Relaxed structures from a DFT study of Si on Zr's site next to a vacancy of O in ZrO2 (P21/c)

They can include metastable forms and reference structures, such as a clean host or a free molecule. Learned potentials proposed many of the starting structures, and made any amorphous part.

A periodic cell (O95SiZr47, charge +2), relaxed in HSE06:
143
Lattice="-4.2653 -10.3944 -5.2491 4.2653 -10.3944 5.2491 -11.1837 5.1972 5.2491" pbc="T T T"
Zr -3.371 -10.262 -3.777
O -4.919 -9.063 -2.835
O -4.49 -11.721 -2.464
O -4.48 -6.506 -2.497
O -2.612 -9.503 -1.877
O -7.715 -9.437 -1.896
O -2.566 -4.242 -1.865
O -2.588 -14.695 -1.845
Zr -6.054 -10.612 -1.524
Zr -6.049 -5.407 -1.511
Zr -3.799 -13.224 -1.089
Zr -8.942 -8.014 -1.105
Zr -3.807 -8.031 -1.138
O -2.109 -17.333 -0.804
O -2.088 -12.11 -0.785
O -12.449 -6.895 -0.766
O -7.271 -6.851 -0.754
O -2.12 -6.87 -0.799
O -7.263 -12.048 -0.749
O -0.334 -19.928 -0.388
O -5.342 -3.91 -0.153
O -5.368 -14.343 -0.107
O -0.178 -14.347 -0.115
O -10.506 -9.122 -0.124
O -5.36 -9.12 -0.146
O -0.257 -9.116 -0.133
O -0.238 -4.008 -0.084
O -10.55 -3.934 -0.128
O -4.91 -11.665 0.141
O -10.086 -6.469 0.114
O -4.928 -6.451 0.131
O -13.462 -3.51 0.731
O -8.175 -3.542 0.736
O -3.006 -3.482 0.719
O -3.024 -13.92 0.781
O -8.163 -8.722 0.758
O -3.028 -8.707 0.75
Zr -1.391 -17.967 1.108
Zr -6.479 -12.755 1.106
Zr -1.347 -12.784 1.102
Zr -11.611 -7.588 1.101
Zr -6.49 -7.568 1.108
Zr -1.373 -7.544 1.081
Zr -11.692 -2.394 1.061
Zr -6.496 -2.389 1.082
Zr -1.307 -2.378 1.143
Zr 0.779 -10.109 1.441
Zr -4.263 -15.377 1.527
Zr 0.885 -15.384 1.534
Zr -9.397 -10.161 1.534
Zr -4.239 -10.166 1.518
Zr -9.406 -4.974 1.515
Zr -4.238 -4.952 1.499
Zr -4.245 0.2 1.519
Zr 0.889 -5.026 1.552
O -2.513 -11.288 1.838
O -12.835 -6.124 1.842
O -2.552 -6.089 1.838
O -7.701 -0.928 1.834
O -2.565 -16.539 1.852
O -7.708 -11.301 1.868
O -7.741 -6.162 1.906
O -2.566 -0.944 1.883
O -5.83 -14.265 2.501
O -0.657 -14.242 2.508
O -5.798 -9.061 2.511
O -10.96 -9.037 2.514
O -0.594 -9.04 2.491
O -10.988 -3.856 2.483
O -5.808 -3.866 2.46
O -0.654 -3.864 2.527
O -5.809 1.324 2.489
O -5.38 -16.924 2.729
O -5.359 -11.724 2.748
O -0.145 -11.701 2.726
O -0.229 -6.533 2.749
O -10.539 -1.314 2.736
O -5.357 -1.331 2.729
O -10.501 -11.625 2.766
O -10.507 -6.518 2.756
O -5.373 -6.513 2.774
O 1.85 -9.678 3.239
O -8.615 -4.243 3.34
O -8.642 -14.722 3.39
O -3.479 -14.678 3.377
O -3.448 -9.461 3.382
O -8.593 -9.408 3.433
O -3.453 -4.249 3.36
O -8.604 0.887 3.404
Zr -6.953 -15.834 3.715
Zr -12.074 -10.621 3.723
Zr -6.94 -10.628 3.722
Zr -1.794 -10.633 3.732
Zr -12.109 -5.417 3.698
Zr -6.944 -5.396 3.726
Zr -1.785 -5.408 3.725
Zr -12.088 -0.226 3.727
Zr -6.919 -0.216 3.719
Si 3.083 -10.599 3.857
Zr -9.873 -13.244 4.074
Zr -4.707 -13.227 4.141
Zr 0.485 -13.184 4.143
Zr -4.673 -8.008 4.149
Zr -9.837 -2.811 4.117
Zr -4.674 -2.803 4.112
Zr -9.841 -7.981 4.161
Zr 0.466 -8.017 4.154
Zr -9.83 2.313 4.287
O -8.167 -12.119 4.427
O -8.158 -1.684 4.447
O -3.002 -12.082 4.455
O 2.228 -11.873 4.513
O -3 -6.863 4.481
O -8.236 -6.705 4.674
O -1.1 -9.139 5.1
O -6.23 -3.921 5.052
O -6.29 -9.104 5.159
O -10.999 -11.741 5.374
O -5.842 -11.658 5.369
O -0.656 -11.67 5.353
O -5.799 -6.483 5.444
O -0.626 -6.507 5.352
O -10.96 -6.438 5.38
O -10.954 -1.307 5.372
O -5.804 -1.254 5.366
O -10.82 3.703 5.516
O 1.257 -8.779 5.938
O -3.91 -8.739 6
O -9.034 -3.624 5.963
O -3.888 -3.528 5.984
O -9.011 1.579 6.012
O -9.102 -8.588 6.11
Zr -7.332 -7.653 6.323
Zr -7.374 -2.349 6.315
Zr -2.24 -7.584 6.35
Zr -5.128 -4.89 6.73
Zr -5.108 -10.189 6.798
O -8.584 -11.266 7.055
O -3.505 -6.168 7.125
O -8.613 -0.967 7.123
O -6.53 -3.662 7.612
O -6.619 -8.952 7.804
O -7.212 -6.192 7.909

A periodic cell (O95SiZr47), relaxed in HSE06:
143
Lattice="-4.2653 -10.3944 -5.2491 4.2653 -10.3944 5.2491 -11.1837 5.1972 5.2491" pbc="T T T"
Zr -3.383 -10.178 -3.751
O -4.957 -9.074 -2.702
O -4.466 -6.554 -2.509
O -4.507 -11.709 -2.441
O -7.749 -9.475 -1.868
O -2.589 -9.468 -1.857
O -2.593 -4.302 -1.872
O -2.621 -14.701 -1.824
Zr -6.054 -10.608 -1.51
Zr -6.044 -5.442 -1.549
Zr -3.819 -13.203 -1.095
Zr -8.959 -8.016 -1.102
Zr -3.801 -8.025 -1.093
O -2.084 -17.381 -0.861
O -7.265 -12.084 -0.774
O -2.12 -12.085 -0.781
O -12.438 -6.88 -0.777
O -7.251 -6.896 -0.792
O -2.1 -6.88 -0.749
O -5.373 -14.344 -0.118
O -0.238 -14.304 -0.132
O -10.52 -9.131 -0.121
O -5.356 -9.133 -0.099
O -0.24 -9.129 -0.11
O -0.231 -3.964 -0.122
O -10.499 -3.94 -0.122
O -5.369 -3.937 -0.149
O -0.136 -19.44 0.01
O -10.077 -6.468 0.112
O -4.921 -6.466 0.122
O -4.93 -11.666 0.152
O -3.03 -3.488 0.729
O -3.053 -13.875 0.802
O -8.175 -8.71 0.761
O -3.006 -8.71 0.794
O -13.243 -3.579 0.751
O -8.181 -3.497 0.787
Zr -1.292 -18.047 1.072
Zr -6.496 -12.779 1.104
Zr -1.349 -12.779 1.089
Zr -11.65 -7.574 1.091
Zr -6.489 -7.577 1.102
Zr -1.332 -7.56 1.106
Zr -11.647 -2.394 1.087
Zr -6.486 -2.379 1.097
Zr -1.306 -2.347 1.105
Zr 0.866 -10.203 1.437
Zr -4.23 -15.371 1.545
Zr 0.9 -15.393 1.507
Zr -9.402 -10.177 1.522
Zr -4.243 -10.173 1.536
Zr -9.396 -4.982 1.526
Zr -4.245 -4.956 1.494
Zr 0.905 -4.967 1.522
Zr -4.252 0.21 1.527
O -2.54 -16.502 1.807
O -7.702 -11.317 1.845
O -2.514 -11.268 1.844
O -7.69 -6.099 1.834
O -2.557 -6.097 1.835
O -7.693 -0.898 1.838
O -2.552 -0.907 1.831
O -12.829 -6.11 1.856
O -5.815 -14.257 2.508
O -0.659 -14.261 2.49
O -5.797 -9.054 2.51
O -10.976 -9.05 2.502
O -10.948 -3.862 2.515
O -5.814 -3.861 2.478
O -0.67 -3.836 2.497
O -5.828 1.338 2.509
O -0.441 -9.047 2.592
O -5.374 -16.919 2.732
O -0.205 -11.721 2.747
O -10.496 -6.528 2.734
O -5.369 -1.326 2.739
O -10.512 -11.656 2.759
O -5.357 -11.723 2.759
O -5.358 -6.521 2.764
O -0.248 -6.498 2.755
O -10.507 -1.33 2.762
O -8.607 -14.681 3.395
O -3.476 -14.694 3.407
O -8.609 -9.461 3.359
O -3.442 -9.458 3.402
O -8.631 -4.3 3.417
O -3.477 -4.257 3.361
O -8.647 0.922 3.416
Zr -6.946 -15.813 3.728
Zr -12.082 -10.609 3.72
Zr -6.948 -10.635 3.727
Zr -1.771 -10.625 3.742
Zr -12.096 -5.42 3.693
Zr -6.932 -5.421 3.727
Zr -1.813 -5.383 3.709
Zr -12.081 -0.232 3.724
Zr -6.961 -0.201 3.726
Zr 0.464 -13.236 4.12
Zr -9.843 -8.031 4.12
Zr -4.685 -8.014 4.15
Zr -4.702 -2.809 4.138
Zr -9.879 -13.256 4.154
Zr -4.692 -13.214 4.156
Zr 0.397 -7.905 4.234
Zr -9.834 -2.818 4.153
Zr -9.911 2.443 4.196
O 2.272 -12.132 4.349
O -8.158 -12.072 4.477
O -2.978 -12.084 4.462
O -8.143 -6.892 4.46
O -2.995 -6.862 4.486
O -8.146 -1.706 4.458
O -6.256 -9.14 5.122
O -1.135 -9.129 5.146
O -6.257 -3.937 5.09
O -10.973 -6.46 5.337
O -5.798 -11.667 5.375
O -0.635 -11.665 5.36
O -10.981 -11.628 5.359
O -5.823 -6.48 5.434
O -0.64 -6.486 5.363
O -10.944 -1.287 5.388
O -5.805 -1.268 5.366
O -10.842 3.796 5.557
O -9.04 -8.806 5.947
O -3.931 -8.71 6.025
O 1.235 -8.745 5.958
O -3.91 -3.541 5.996
O -9.062 1.669 6.021
O -9.06 -3.553 6.08
Zr -7.373 -7.653 6.307
Zr -2.265 -7.577 6.373
Zr -7.36 -2.356 6.364
Zr -5.128 -10.182 6.794
Zr -5.162 -4.924 6.793
O -8.798 -6.355 7.041
O -8.59 -11.334 7.112
O -3.497 -6.151 7.134
O -8.588 -0.895 7.086
O -6.569 -3.716 7.674
O -6.686 -9.038 7.751
O -6.641 -6.426 8.118
Si -8.252 -5.771 8.563

A periodic cell (O95SiZr47, charge -1, net moment 1 μB), relaxed in HSE06:
143
Lattice="-4.2653 -10.3944 -5.2491 4.2653 -10.3944 5.2491 -11.1837 5.1972 5.2491" pbc="T T T"
Zr -3.389 -10.18 -3.761
O -4.967 -9.075 -2.698
O -4.504 -11.716 -2.462
O -4.469 -6.553 -2.512
O -7.757 -9.484 -1.854
O -2.606 -9.482 -1.859
O -2.622 -14.71 -1.817
O -2.616 -4.297 -1.837
Zr -6.05 -5.444 -1.552
Zr -6.054 -10.611 -1.511
Zr -3.823 -13.21 -1.099
Zr -8.962 -8.02 -1.097
Zr -3.806 -8.023 -1.096
O -2.072 -17.395 -0.869
O -7.266 -12.083 -0.772
O -2.121 -12.092 -0.792
O -12.384 -6.904 -0.798
O -7.251 -6.902 -0.787
O -2.106 -6.893 -0.775
O -5.377 -14.35 -0.123
O -0.229 -14.297 -0.128
O -10.521 -9.134 -0.12
O -5.371 -9.134 -0.094
O -0.258 -9.113 -0.144
O -10.499 -3.934 -0.127
O -5.392 -3.945 -0.132
O -0.25 -3.934 -0.128
O -0.126 -19.406 0.036
O -4.931 -11.668 0.142
O -10.059 -6.465 0.121
O -4.919 -6.464 0.11
O -3.038 -3.494 0.746
O -3.06 -13.882 0.796
O -8.184 -8.706 0.78
O -3.03 -8.7 0.796
O -13.239 -3.575 0.757
O -8.186 -3.502 0.789
Zr -1.293 -18.028 1.077
Zr -6.512 -12.783 1.106
Zr -1.358 -12.787 1.087
Zr -11.648 -7.579 1.09
Zr -6.487 -7.577 1.099
Zr -1.336 -7.559 1.092
Zr -11.648 -2.386 1.086
Zr -6.5 -2.375 1.111
Zr -1.305 -2.345 1.093
Zr 0.836 -10.193 1.431
Zr -4.24 -15.385 1.531
Zr 0.908 -15.366 1.514
Zr -9.406 -10.174 1.538
Zr -4.253 -10.177 1.537
Zr -9.402 -4.981 1.53
Zr -4.243 -4.963 1.506
Zr 0.917 -4.957 1.512
Zr -4.253 0.206 1.53
O -2.539 -16.493 1.806
O -2.534 -11.276 1.831
O -12.828 -6.103 1.837
O -2.544 -6.087 1.824
O -7.704 -0.893 1.836
O -7.697 -11.294 1.856
O -7.705 -6.117 1.858
O -2.559 -0.911 1.853
O -5.801 -14.251 2.504
O -0.684 -14.277 2.494
O -5.811 -9.052 2.52
O -10.968 -9.05 2.511
O -0.558 -9.045 2.528
O -10.955 -3.865 2.503
O -5.815 -3.862 2.491
O -0.666 -3.842 2.495
O -5.827 1.335 2.501
O -5.336 -16.931 2.739
O -0.234 -11.753 2.731
O -10.499 -6.526 2.747
O -5.352 -6.527 2.722
O -0.226 -6.521 2.746
O -10.506 -11.669 2.765
O -5.362 -11.721 2.761
O -10.512 -1.339 2.756
O -5.379 -1.329 2.752
O -8.598 -14.698 3.407
O -3.481 -14.7 3.408
O -8.613 -9.452 3.411
O -3.469 -9.489 3.412
O -8.636 -4.286 3.419
O -3.48 -4.282 3.383
O -8.661 0.909 3.413
Si 2.518 -10.629 3.575
Zr -6.927 -15.813 3.718
Zr -12.076 -10.61 3.721
Zr -6.94 -10.621 3.741
Zr -1.784 -10.627 3.729
Zr -12.104 -5.417 3.686
Zr -6.924 -5.411 3.722
Zr -1.789 -5.406 3.709
Zr -12.08 -0.213 3.725
Zr -6.965 -0.208 3.729
Zr -9.869 -13.266 4.149
Zr -4.692 -13.216 4.149
Zr 0.417 -13.25 4.142
Zr -4.692 -8.003 4.147
Zr -9.839 -2.81 4.15
Zr -9.899 2.466 4.137
Zr -9.829 -8.002 4.16
Zr 0.434 -7.985 4.175
Zr -4.696 -2.821 4.162
O 2.089 -12.009 4.444
O -2.971 -6.898 4.447
O -8.15 -12.077 4.469
O -2.982 -12.096 4.458
O -8.141 -1.71 4.459
O -8.177 -6.815 4.551
O -6.27 -9.106 5.147
O -1.115 -9.144 5.122
O -6.271 -3.93 5.107
O -10.983 -6.462 5.346
O -5.798 -6.452 5.305
O -0.621 -6.5 5.348
O -0.666 -11.671 5.373
O -10.976 -11.606 5.362
O -5.799 -11.649 5.373
O -10.951 -1.262 5.374
O -5.806 -1.262 5.38
O -10.866 3.815 5.503
O -3.931 -8.69 6.029
O 1.231 -8.736 5.981
O -3.917 -3.512 6.012
O -9.056 1.677 6.035
O -9.081 -8.676 6.054
O -9.101 -3.507 6.1
Zr -7.328 -7.559 6.377
Zr -2.238 -7.575 6.352
Zr -7.353 -2.376 6.374
Zr -5.145 -10.16 6.795
Zr -5.172 -4.991 6.813
O -8.591 -11.308 7.093
O -3.375 -6.07 7.063
O -8.572 -0.885 7.082
O -8.638 -6.096 7.239
O -6.575 -3.743 7.691
O -6.754 -9.094 7.757
O -6.089 -6.639 7.84

A periodic cell (O95SiZr47, charge +2), relaxed in DD-r2SCAN (20.6% exact exchange):
143
Lattice="-4.2734 -10.3983 -5.2344 4.2734 -10.3983 5.2344 -11.1317 5.1992 5.2344" pbc="T T T"
Zr -3.379 -10.268 -3.758
O -4.927 -9.067 -2.811
O -4.482 -11.727 -2.455
O -4.469 -6.512 -2.49
O -7.716 -9.46 -1.868
O -2.607 -14.724 -1.813
O -2.63 -9.527 -1.844
O -2.58 -4.264 -1.835
Zr -6.043 -10.613 -1.511
Zr -6.036 -5.405 -1.502
Zr -3.797 -13.224 -1.078
Zr -8.925 -8.012 -1.095
Zr -3.805 -8.028 -1.125
O -2.086 -17.365 -0.816
O -7.235 -12.075 -0.754
O -2.073 -12.138 -0.796
O -12.401 -6.92 -0.775
O -7.24 -6.873 -0.761
O -2.101 -6.895 -0.809
O -0.347 -19.934 -0.365
O -5.364 -14.353 -0.095
O -0.186 -14.352 -0.103
O -10.485 -9.129 -0.112
O -5.355 -9.127 -0.131
O -0.262 -9.121 -0.121
O -0.247 -4.006 -0.075
O -10.53 -3.938 -0.115
O -5.335 -3.915 -0.139
O -4.892 -11.671 0.142
O -10.052 -6.471 0.114
O -4.905 -6.455 0.131
O -3.007 -3.467 0.739
O -3.03 -13.906 0.803
O -8.152 -8.708 0.777
O -3.033 -8.69 0.774
O -13.44 -3.486 0.758
O -8.162 -3.528 0.754
Zr -1.378 -17.985 1.107
Zr -6.462 -12.77 1.111
Zr -1.34 -12.795 1.106
Zr -11.577 -7.596 1.104
Zr -6.466 -7.579 1.111
Zr -1.362 -7.555 1.084
Zr -11.656 -2.401 1.067
Zr -6.472 -2.397 1.086
Zr -1.299 -2.382 1.146
Zr 0.785 -10.122 1.444
Zr -4.247 -15.391 1.528
Zr 0.886 -15.394 1.536
Zr -9.367 -10.169 1.536
Zr -4.225 -10.178 1.52
Zr -9.377 -4.982 1.516
Zr -4.222 -4.96 1.503
Zr -4.231 0.193 1.522
Zr 0.891 -5.03 1.551
O -2.535 -16.532 1.833
O -2.484 -11.272 1.821
O -12.778 -6.104 1.824
O -2.522 -6.072 1.82
O -7.659 -0.91 1.817
O -7.667 -11.287 1.855
O -7.703 -6.154 1.896
O -2.541 -0.93 1.872
O -5.813 -14.272 2.507
O -0.654 -14.247 2.513
O -5.781 -9.065 2.517
O -0.585 -9.05 2.496
O -10.929 -9.039 2.519
O -10.957 -3.858 2.488
O -5.791 -3.868 2.469
O -0.65 -3.864 2.53
O -5.792 1.325 2.492
O -5.35 -16.934 2.722
O -5.328 -11.732 2.741
O -0.128 -11.71 2.721
O -0.212 -6.543 2.743
O -10.494 -1.32 2.728
O -5.328 -1.337 2.725
O -10.453 -11.628 2.762
O -10.462 -6.523 2.75
O -5.341 -6.518 2.768
O 1.864 -9.696 3.238
O -8.591 -4.259 3.348
O -8.63 -14.753 3.413
O -3.471 -14.706 3.389
O -3.442 -9.486 3.397
O -8.568 -9.423 3.449
O -3.446 -4.271 3.375
O -8.586 0.866 3.416
Zr -6.921 -15.835 3.712
Zr -12.026 -10.618 3.719
Zr -6.906 -10.627 3.718
Zr -1.773 -10.633 3.728
Zr -12.063 -5.414 3.696
Zr -6.91 -5.393 3.722
Zr -1.764 -5.408 3.722
Zr -12.037 -0.221 3.723
Zr -6.886 -0.212 3.715
Si 3.099 -10.602 3.857
Zr -9.834 -13.24 4.074
Zr -4.68 -13.229 4.135
Zr 0.499 -13.185 4.139
Zr -4.647 -8.008 4.144
Zr 0.484 -8.02 4.144
Zr -9.796 -2.809 4.11
Zr -4.65 -2.804 4.115
Zr -9.804 -7.976 4.158
Zr -9.791 2.324 4.271
O -8.113 -12.144 4.404
O -2.962 -12.109 4.43
O -8.105 -1.701 4.425
O 2.252 -11.886 4.491
O -2.961 -6.887 4.457
O -8.195 -6.709 4.668
O -1.084 -9.145 5.096
O -6.206 -3.927 5.059
O -6.263 -9.11 5.157
O -0.628 -11.674 5.341
O -0.596 -6.51 5.338
O -10.94 -11.739 5.361
O -5.798 -11.662 5.354
O -5.76 -6.488 5.432
O -10.911 -6.438 5.363
O -10.895 -1.304 5.358
O -5.761 -1.254 5.355
O -10.764 3.711 5.499
O 1.265 -8.772 5.938
O -3.892 -8.725 6.005
O -8.993 -3.614 5.962
O -3.877 -3.515 6
O -8.979 1.601 6.016
O -9.075 -8.563 6.125
Zr -7.29 -7.661 6.316
Zr -2.209 -7.591 6.338
Zr -7.329 -2.354 6.305
Zr -5.108 -4.904 6.735
Zr -5.071 -10.201 6.783
O -8.514 -11.243 7.02
O -3.46 -6.153 7.097
O -8.55 -0.946 7.092
O -6.5 -3.657 7.614
O -6.583 -8.959 7.792
O -7.118 -6.185 7.907

A periodic cell (O95SiZr47), relaxed in DD-r2SCAN (20.6% exact exchange):
143
Lattice="-4.2734 -10.3983 -5.2344 4.2734 -10.3983 5.2344 -11.1317 5.1992 5.2344" pbc="T T T"
Zr -3.393 -10.187 -3.74
O -4.963 -9.075 -2.687
O -4.458 -6.558 -2.505
O -4.499 -11.716 -2.44
O -2.641 -14.732 -1.796
O -7.754 -9.505 -1.839
O -2.609 -9.496 -1.828
O -2.61 -4.322 -1.847
Zr -6.044 -10.61 -1.502
Zr -6.033 -5.439 -1.542
Zr -3.816 -13.204 -1.09
Zr -8.941 -8.015 -1.097
Zr -3.799 -8.024 -1.088
O -2.065 -17.411 -0.876
O -7.234 -12.114 -0.788
O -2.102 -12.115 -0.798
O -12.393 -6.905 -0.792
O -7.218 -6.923 -0.808
O -2.084 -6.904 -0.765
O -5.368 -14.353 -0.11
O -0.247 -14.314 -0.123
O -10.5 -9.137 -0.114
O -5.352 -9.14 -0.092
O -0.251 -9.134 -0.105
O -0.24 -3.966 -0.115
O -10.48 -3.944 -0.115
O -5.364 -3.94 -0.139
O -0.145 -19.454 0.012
O -4.911 -11.67 0.146
O -10.043 -6.469 0.107
O -4.902 -6.467 0.118
O -3.033 -3.471 0.744
O -3.062 -13.856 0.823
O -8.169 -8.69 0.78
O -3.016 -8.69 0.814
O -13.223 -3.555 0.774
O -8.173 -3.477 0.805
Zr -1.287 -18.058 1.073
Zr -6.476 -12.793 1.102
Zr -1.342 -12.79 1.088
Zr -11.614 -7.582 1.09
Zr -6.467 -7.586 1.101
Zr -1.325 -7.57 1.105
Zr -11.608 -2.398 1.086
Zr -6.464 -2.386 1.096
Zr -1.3 -2.353 1.103
Zr 0.862 -10.208 1.434
Zr -4.216 -15.383 1.539
Zr 0.899 -15.405 1.505
Zr -9.374 -10.186 1.52
Zr -4.229 -10.184 1.533
Zr -9.367 -4.989 1.521
Zr -4.231 -4.965 1.494
Zr 0.904 -4.976 1.519
Zr -4.239 0.204 1.525
O -2.51 -16.485 1.783
O -7.659 -11.3 1.822
O -2.482 -11.247 1.818
O -12.774 -6.091 1.832
O -7.646 -6.08 1.811
O -2.527 -6.078 1.813
O -7.649 -0.876 1.814
O -2.527 -0.89 1.812
O -5.799 -14.263 2.507
O -0.657 -14.265 2.492
O -10.946 -9.053 2.503
O -5.781 -9.057 2.51
O -10.917 -3.861 2.514
O -5.798 -3.862 2.481
O -0.667 -3.837 2.497
O -5.81 1.34 2.508
O -0.45 -9.054 2.586
O -5.342 -16.929 2.719
O -10.468 -11.663 2.748
O -5.326 -11.732 2.746
O -0.187 -11.729 2.735
O -10.452 -6.534 2.721
O -0.229 -6.507 2.743
O -10.462 -1.332 2.749
O -5.339 -1.331 2.729
O -5.326 -6.526 2.752
O -8.589 -14.708 3.408
O -3.472 -14.724 3.418
O -8.59 -9.486 3.37
O -3.44 -9.487 3.413
O -8.612 -4.324 3.425
O -3.471 -4.282 3.372
O -8.627 0.9 3.426
Zr -6.911 -15.815 3.718
Zr -12.035 -10.61 3.713
Zr -6.914 -10.636 3.717
Zr -1.752 -10.624 3.731
Zr -12.05 -5.418 3.683
Zr -6.899 -5.418 3.718
Zr -1.79 -5.383 3.701
Zr -12.033 -0.226 3.716
Zr -6.927 -0.198 3.718
Zr -9.841 -13.256 4.145
Zr -4.666 -13.216 4.144
Zr 0.473 -13.236 4.113
Zr -9.804 -8.029 4.11
Zr -4.66 -8.013 4.14
Zr -9.794 -2.815 4.141
Zr -4.677 -2.809 4.131
Zr 0.418 -7.913 4.216
Zr -9.869 2.448 4.183
O 2.293 -12.152 4.319
O -8.104 -12.097 4.448
O -2.937 -12.113 4.429
O -8.09 -6.916 4.43
O -8.092 -1.728 4.427
O -2.955 -6.888 4.455
O -6.228 -9.148 5.114
O -1.117 -9.136 5.135
O -6.232 -3.943 5.087
O -0.608 -11.669 5.341
O -10.923 -11.634 5.342
O -10.916 -6.463 5.318
O -0.612 -6.487 5.343
O -5.764 -1.268 5.349
O -5.754 -11.67 5.354
O -5.782 -6.484 5.416
O -10.888 -1.286 5.368
O -10.79 3.801 5.533
O -9.01 -8.785 5.951
O -3.913 -8.693 6.026
O 1.236 -8.725 5.967
O -3.895 -3.526 6.001
O -9.03 1.688 6.023
O -9.029 -3.535 6.077
Zr -7.33 -7.661 6.29
Zr -7.317 -2.363 6.348
Zr -2.233 -7.584 6.355
Zr -5.09 -10.191 6.775
Zr -5.134 -4.935 6.785
O -8.729 -6.33 7.011
O -8.524 -0.876 7.049
O -8.523 -11.313 7.074
O -3.448 -6.135 7.099
O -6.645 -9.035 7.736
O -6.534 -3.716 7.662
O -6.588 -6.417 8.094
Si -8.197 -5.775 8.54

A periodic cell (O95SiZr47, charge -1, net moment 1 μB), relaxed in DD-r2SCAN (20.6% exact exchange):
143
Lattice="-4.2734 -10.3983 -5.2344 4.2734 -10.3983 5.2344 -11.1317 5.1992 5.2344" pbc="T T T"
Zr -3.398 -10.189 -3.752
O -4.973 -9.076 -2.686
O -4.496 -11.722 -2.462
O -4.46 -6.557 -2.51
O -2.642 -14.742 -1.789
O -7.761 -9.511 -1.828
O -2.625 -9.511 -1.832
O -2.632 -4.319 -1.813
Zr -6.044 -10.611 -1.506
Zr -6.04 -5.441 -1.546
Zr -3.82 -13.21 -1.096
Zr -8.944 -8.019 -1.094
Zr -3.804 -8.022 -1.093
O -2.054 -17.424 -0.885
O -7.234 -12.112 -0.789
O -2.104 -12.123 -0.81
O -12.337 -6.931 -0.814
O -7.218 -6.93 -0.805
O -2.089 -6.918 -0.792
O -5.372 -14.358 -0.116
O -0.238 -14.308 -0.121
O -10.5 -9.141 -0.113
O -5.365 -9.141 -0.089
O -0.268 -9.119 -0.137
O -10.479 -3.938 -0.121
O -5.386 -3.949 -0.125
O -0.258 -3.938 -0.122
O -0.133 -19.419 0.037
O -4.911 -11.671 0.135
O -10.024 -6.466 0.115
O -4.9 -6.464 0.105
O -3.069 -13.862 0.816
O -8.176 -8.687 0.797
O -3.039 -8.679 0.815
O -13.217 -3.552 0.778
O -8.177 -3.483 0.805
O -3.042 -3.475 0.76
Zr -1.288 -18.039 1.076
Zr -6.49 -12.794 1.103
Zr -1.351 -12.798 1.085
Zr -11.611 -7.588 1.088
Zr -6.465 -7.586 1.096
Zr -1.33 -7.569 1.09
Zr -11.609 -2.391 1.084
Zr -6.478 -2.382 1.108
Zr -1.299 -2.349 1.09
Zr 0.836 -10.2 1.429
Zr -4.226 -15.397 1.524
Zr 0.907 -15.379 1.51
Zr -9.377 -10.184 1.534
Zr -4.239 -10.187 1.531
Zr -9.373 -4.988 1.525
Zr -4.228 -4.971 1.502
Zr 0.915 -4.966 1.509
Zr -4.24 0.201 1.527
O -2.509 -16.476 1.78
O -7.654 -11.277 1.831
O -2.502 -11.255 1.803
O -12.772 -6.084 1.813
O -7.662 -6.099 1.834
O -2.513 -6.067 1.8
O -7.66 -0.872 1.811
O -2.533 -0.891 1.83
O -5.784 -14.256 2.503
O -0.681 -14.281 2.493
O -10.937 -9.053 2.511
O -5.794 -9.054 2.518
O -0.561 -9.051 2.526
O -10.923 -3.865 2.502
O -5.797 -3.862 2.49
O -0.664 -3.842 2.494
O -5.811 1.337 2.5
O -5.306 -16.941 2.724
O -0.219 -11.762 2.717
O -5.33 -11.729 2.746
O -10.454 -6.532 2.733
O -5.321 -6.532 2.711
O -0.208 -6.529 2.732
O -10.466 -1.342 2.742
O -5.348 -1.333 2.74
O -10.461 -11.676 2.752
O -8.577 -14.725 3.417
O -3.477 -14.73 3.417
O -8.592 -9.475 3.42
O -3.466 -9.518 3.422
O -8.615 -4.309 3.426
O -3.474 -4.307 3.392
O -8.639 0.887 3.422
Si 2.519 -10.639 3.563
Zr -6.894 -15.816 3.708
Zr -12.029 -10.611 3.712
Zr -6.906 -10.62 3.73
Zr -1.765 -10.626 3.718
Zr -12.057 -5.415 3.676
Zr -6.89 -5.408 3.712
Zr -1.768 -5.405 3.699
Zr -12.032 -0.209 3.715
Zr -6.93 -0.204 3.72
Zr -9.83 -13.266 4.137
Zr 0.426 -13.251 4.13
Zr -4.665 -13.218 4.136
Zr -9.79 -8.002 4.149
Zr -4.666 -8.003 4.135
Zr -9.798 -2.807 4.137
Zr -9.855 2.468 4.126
Zr 0.453 -7.989 4.159
Zr -4.67 -2.818 4.15
O -8.094 -12.103 4.438
O -2.941 -12.126 4.424
O 2.113 -12.029 4.412
O -2.932 -6.924 4.415
O -8.087 -1.731 4.428
O -8.126 -6.836 4.524
O -1.099 -9.15 5.112
O -6.242 -9.112 5.137
O -6.243 -3.935 5.099
O -10.918 -11.612 5.342
O -10.928 -6.465 5.326
O -5.758 -6.453 5.289
O -0.594 -6.5 5.326
O -5.754 -11.652 5.351
O -0.638 -11.674 5.352
O -10.894 -1.262 5.353
O -5.764 -1.263 5.36
O -10.81 3.818 5.48
O -3.913 -8.673 6.03
O 1.232 -8.716 5.985
O -3.9 -3.494 6.015
O -9.023 1.696 6.04
O -9.05 -8.658 6.057
O -9.067 -3.491 6.096
Zr -2.207 -7.582 6.333
Zr -7.286 -7.568 6.362
Zr -7.31 -2.383 6.357
Zr -5.107 -10.17 6.774
Zr -5.136 -4.998 6.797
O -3.327 -6.053 7.026
O -8.508 -0.866 7.045
O -8.525 -11.29 7.055
O -8.574 -6.078 7.21
O -6.711 -9.095 7.74
O -6.537 -3.745 7.676
O -6.04 -6.645 7.82
